Relaxed structures: Im-3m W(100) on P41212 Ti5Si4(001)

9 cells of W(100) on 2 of Ti5Si4(001), with [010] along [110]; the film is strained by −0.3% and −0.3% in the plane and +0.4% along its normal. The learned potential PET-MAD placed the film on the substrate, for up to three pairs of terminations. DFT then relaxed up to 6 Å on each side of the interface, with the rest of the substrate held and the rest of the film rigid, and the same atoms of each slab alone.

The strained slab of Im-3m W(100) alone (W72), relaxed in r2SCAN+rVV10:
72
Lattice="6.6787 6.6787 0 -6.6787 6.6787 0 0 0 24" pbc="T T F"
W -1.1 3.433 6.576
W -2.808 5.661 6.576
W 1.384 5.668 6.644
W 5.579 5.66 6.576
W -5.294 7.892 6.643
W -1.1 7.885 6.576
W 3.87 7.885 6.576
W -2.808 10.111 6.576
W 1.384 10.118 6.644
W 1.385 3.437 8.011
W -5.294 5.663 8.012
W 1.385 7.889 8.012
W -0.802 1.21 8.072
W -3.107 3.436 8.072
W -0.802 5.662 8.072
W 3.572 5.662 8.072
W -3.107 7.888 8.072
W -0.802 10.114 8.072
W -0.839 3.436 9.662
W -3.07 5.662 9.662
W 1.385 5.663 9.703
W -5.294 7.889 9.703
W -0.839 7.888 9.662
W 3.608 7.888 9.662
W -3.07 10.115 9.662
W 1.385 10.115 9.704
W -0.839 12.341 9.662
W -0.842 1.21 11.239
W -3.067 3.436 11.239
W 1.385 3.436 11.227
W -5.294 5.662 11.227
W -0.842 5.662 11.239
W 3.612 5.662 11.239
W -3.067 7.888 11.239
W 1.385 7.889 11.227
W -0.842 10.115 11.239
W -0.841 3.436 12.835
W -3.068 5.662 12.835
W 1.385 5.662 12.835
W -5.294 7.889 12.835
W -0.841 7.889 12.835
W 3.611 7.889 12.835
W -3.068 10.115 12.835
W 1.385 10.115 12.835
W -0.841 12.341 12.835
W -0.841 1.21 14.384
W -3.067 3.437 14.384
W 1.385 3.437 14.384
W -5.293 5.663 14.384
W -0.841 5.663 14.384
W 3.612 5.663 14.384
W -3.067 7.889 14.384
W 1.385 7.889 14.384
W -0.841 10.115 14.384
W -0.839 3.437 16.035
W -3.065 5.664 16.035
W 1.388 5.664 16.035
W -5.291 7.89 16.035
W -0.839 7.89 16.035
W 3.614 7.89 16.035
W -3.065 10.116 16.035
W 1.388 10.116 16.035
W -0.839 12.342 16.035
W -0.833 1.211 17.439
W -3.059 3.437 17.439
W 1.393 3.437 17.439
W -5.286 5.663 17.439
W -0.833 5.663 17.439
W 3.619 5.663 17.439
W -3.059 7.889 17.439
W 1.393 7.889 17.439
W -0.833 10.116 17.439

The interface (Si32Ti40W72), relaxed in r2SCAN+rVV10:
144
Lattice="6.6787 6.6787 0 -6.6787 6.6787 0 0 0 38.4" pbc="T T F"
Ti 2.132 4.404 7.361
Ti 2.132 11.082 7.361
Si -0.348 4.856 7.819
Si -0.348 11.535 7.819
Ti -2.399 6.627 7.937
Ti 4.28 6.627 7.937
Si -4.144 8.606 8.138
Si 2.535 8.606 8.138
Ti -2.258 3.427 8.69
Ti -2.258 10.106 8.69
Ti -5.616 6.709 8.792
Ti 1.062 6.709 8.792
Si -0.939 1.372 9.408
Si -0.939 8.051 9.408
Si -3.679 5.273 9.543
Si 3 5.273 9.543
Ti 1.043 3.377 9.803
Ti 1.043 10.056 9.803
Ti -1.138 5.537 10.264
Ti -1.138 12.216 10.264
Ti -3.3 7.701 10.69
Ti 3.379 7.701 10.69
Si -1.327 3.057 11.041
Si -1.327 9.735 11.041
Si -5.309 5.729 11.217
Si 1.37 5.729 11.217
Ti -0.024 0.992 11.768
Ti -0.024 7.671 11.768
Ti -3.312 4.324 11.86
Ti 3.367 4.324 11.86
Si 1.964 2.391 12.363
Si 1.964 9.07 12.363
Si -2 6.374 12.54
Si 4.679 6.374 12.54
Ti -0.017 4.372 12.918
Ti -0.017 11.051 12.918
Ti -2.196 2.196 13.308
Ti -2.196 8.875 13.308
Ti -4.41 6.626 13.662
Ti 2.321 6.704 13.725
Si 0.358 1.943 14.061
Si 0.335 8.687 14.075
Si -2.415 4.711 14.258
Si 4.294 4.747 14.273
Ti -0.94 6.671 14.727
Ti 2.349 3.332 14.813
Ti 2.327 10.003 14.86
Ti 5.689 6.72 14.973
Si -3.107 7.909 15.424
Si 0.979 5.333 15.454
Si 0.962 11.99 15.531
Si 3.66 8.019 15.639
Ti -0.911 3.301 15.748
Ti -0.936 10.058 15.874
Ti -5.49 7.821 16.391
Ti 1.167 7.836 16.375
Ti -3.323 5.614 16.793
Ti 3.26 5.713 16.872
Si -1.355 7.648 16.875
Si 1.353 3.757 17.24
Si 1.351 10.442 17.349
Si 5.462 7.874 17.527
Ti -3.26 9.158 17.62
Ti -0.146 5.703 17.838
Si -1.676 3.853 17.977
Ti 3.228 8.926 17.993
Ti -0.048 12.444 17.999
Ti -0.363 9.008 18.693
Si 4.421 4.45 18.817
Si -2.368 6.929 18.912
Si 1.823 6.947 18.872
Ti 1.282 1.84 18.968
W 1.924 4.525 19.858
W 4.186 6.813 19.882
W -0.785 2.49 20.055
W -2.515 4.662 20.101
W -4.66 6.431 20.057
W 1.871 9.109 20.238
W -0.285 6.827 20.336
W -2.582 9.02 20.268
W -0.26 11.214 20.293
W 6.367 6.824 21.597
W 1.842 2.348 21.66
W -0.309 4.589 21.707
W 4.094 4.6 21.662
W 1.965 6.793 21.677
W 4.069 9.045 21.732
W -2.559 6.808 21.79
W -0.316 9.039 21.808
W 1.924 11.26 21.807
W -0.343 2.355 23.243
W -2.537 4.586 23.33
W 1.902 4.579 23.266
W -4.796 6.819 23.292
W -0.317 6.807 23.349
W 4.145 6.803 23.264
W -2.569 9.045 23.321
W -0.334 11.279 23.331
W 1.902 9.021 23.353
W 1.886 2.361 24.856
W -0.319 4.574 24.871
W 4.117 4.585 24.86
W -2.558 6.814 24.886
W 1.909 6.796 24.864
W 6.345 6.816 24.854
W -0.334 9.037 24.898
W 4.131 9.03 24.878
W 1.897 11.266 24.893
W -0.327 2.358 26.471
W -2.553 4.584 26.471
W 1.9 4.584 26.471
W -4.779 6.81 26.471
W -0.327 6.81 26.471
W 4.126 6.81 26.471
W -2.553 9.037 26.471
W 1.9 9.037 26.471
W -0.327 11.263 26.471
W 1.9 2.358 28.019
W -0.326 4.584 28.019
W 4.126 4.584 28.019
W -2.552 6.811 28.019
W 1.9 6.811 28.019
W 6.353 6.811 28.019
W -0.326 9.037 28.019
W 4.126 9.037 28.019
W 1.9 11.263 28.019
W -0.324 2.359 29.671
W -2.55 4.585 29.671
W 1.903 4.585 29.671
W -4.776 6.811 29.671
W -0.324 6.811 29.671
W 4.129 6.811 29.671
W -2.55 9.038 29.671
W 1.903 9.038 29.671
W -0.324 11.264 29.671
W 1.908 2.358 31.075
W -0.318 4.585 31.075
W 4.134 4.585 31.075
W -2.545 6.811 31.075
W 1.908 6.811 31.075
W 6.36 6.811 31.075
W -0.318 9.037 31.075
W 4.134 9.037 31.075
W 1.908 11.263 31.075

The interface (Si32Ti40W72), relaxed in r2SCAN+rVV10:
144
Lattice="6.6787 6.6787 0 -6.6787 6.6787 0 0 0 38.4" pbc="T T F"
Si -1.523 2.876 7.396
Si -1.523 9.555 7.396
Ti -3.345 7.693 7.484
Ti 3.333 7.693 7.484
Si -5.164 5.889 7.776
Si 1.514 5.889 7.776
Ti -0.052 1.047 8.239
Ti -0.052 7.725 8.239
Ti -3.32 4.354 8.303
Ti 3.359 4.354 8.303
Si 1.943 2.44 8.953
Si -1.94 6.331 9.022
Si 4.739 6.331 9.022
Si 1.943 9.119 8.953
Ti -0.025 4.37 9.295
Ti -0.026 11.049 9.295
Ti -2.202 8.864 9.812
Ti 4.477 8.864 9.812
Ti -4.337 6.73 10.252
Ti 2.342 6.73 10.252
Si 0.281 2.024 10.576
Si 0.281 8.703 10.576
Si -2.374 4.701 10.713
Si 4.305 4.701 10.713
Ti 2.358 3.323 11.31
Ti 2.358 10.002 11.31
Ti -0.988 6.707 11.361
Ti 5.69 6.707 11.361
Si 0.943 5.302 11.887
Si 0.943 11.981 11.887
Si -3.032 8.018 12.08
Si 3.647 8.018 12.08
Ti -1.033 3.322 12.445
Ti -1.033 10.001 12.445
Ti 1.143 1.143 12.834
Ti 1.143 7.822 12.834
Ti -3.357 5.646 13.224
Ti 3.322 5.646 13.224
Si 1.352 3.658 13.61
Si 1.383 10.352 13.62
Si -1.385 7.656 13.741
Si 5.28 7.582 13.792
Ti 0.035 5.716 14.245
Ti -0.035 12.293 14.282
Ti 3.348 9.026 14.386
Ti -3.456 8.945 14.5
Si -1.954 4.304 14.835
Si -2.036 10.938 14.98
Si 2.05 6.957 15.064
Si -4.819 6.913 15.291
Ti -0.065 2.425 15.363
Ti 0.074 8.987 15.381
Ti 2.139 4.52 15.931
Ti -4.423 4.434 15.982
Ti -2.31 6.672 16.005
Ti 4.412 6.601 16.415
Si -0.398 4.818 16.516
Si -0.264 11.316 16.584
Si 2.6 8.511 16.75
Si 1.888 1.923 16.997
Ti -2.188 3.272 17.202
Ti 0.942 6.734 17.369
Ti -2.787 9.968 17.366
Si -1.126 8.177 17.596
Ti -5.65 6.239 18.245
Ti 0.934 9.521 18.189
Ti 0.882 3.907 18.518
Si -1.019 1.647 18.621
Si 3.05 5.765 18.561
Ti -1.525 5.927 18.626
Si -3.716 4.339 18.829
Ti -1.306 10.995 18.843
W 3.113 8.445 19.765
W 1.017 1.765 20.14
W -1.394 3.893 20.112
W 0.928 6.211 20.099
W -1.32 8.517 20.142
W 5.329 6.351 20.175
W 3.12 3.966 20.259
W -3.591 6.352 20.254
W 0.889 10.86 20.282
W 0.912 8.492 21.612
W -1.342 1.797 21.669
W -3.543 4.016 21.695
W 0.89 4.008 21.702
W -5.773 6.311 21.747
W -1.318 6.261 21.687
W 3.109 6.271 21.667
W -3.514 8.499 21.768
W -1.341 10.721 21.787
W 0.9 1.818 23.32
W -1.324 4.033 23.282
W 3.12 4.04 23.337
W -3.533 6.261 23.33
W 0.898 6.265 23.277
W 5.34 6.267 23.314
W -1.301 8.48 23.32
W 3.119 8.483 23.262
W 0.902 10.71 23.325
W -1.333 1.813 24.863
W -3.548 4.029 24.863
W 0.896 4.04 24.876
W -5.777 6.263 24.878
W -1.319 6.256 24.87
W 3.121 6.27 24.86
W -3.544 8.489 24.884
W 0.911 8.484 24.857
W -1.322 10.716 24.891
W 0.903 1.809 26.47
W -1.323 4.035 26.47
W 3.13 4.035 26.47
W -3.549 6.262 26.47
W 0.903 6.262 26.47
W 5.356 6.262 26.47
W -1.323 8.488 26.47
W 3.13 8.488 26.47
W 0.903 10.714 26.47
W -1.322 1.81 28.018
W -3.549 4.036 28.018
W 0.904 4.036 28.018
W -5.775 6.262 28.018
W -1.322 6.262 28.018
W 3.13 6.262 28.018
W -3.549 8.488 28.018
W 0.904 8.488 28.018
W -1.322 10.715 28.018
W 0.906 1.81 29.67
W -1.32 4.037 29.67
W 3.132 4.037 29.67
W -3.546 6.263 29.67
W 0.906 6.263 29.67
W 5.359 6.263 29.67
W -1.32 8.489 29.67
W 3.132 8.489 29.67
W 0.906 10.715 29.67
W -1.315 1.81 31.074
W -3.541 4.036 31.074
W 0.911 4.036 31.074
W -5.767 6.262 31.074
W -1.315 6.262 31.074
W 3.138 6.262 31.074
W -3.541 8.489 31.074
W 0.912 8.489 31.074
W -1.315 10.715 31.074
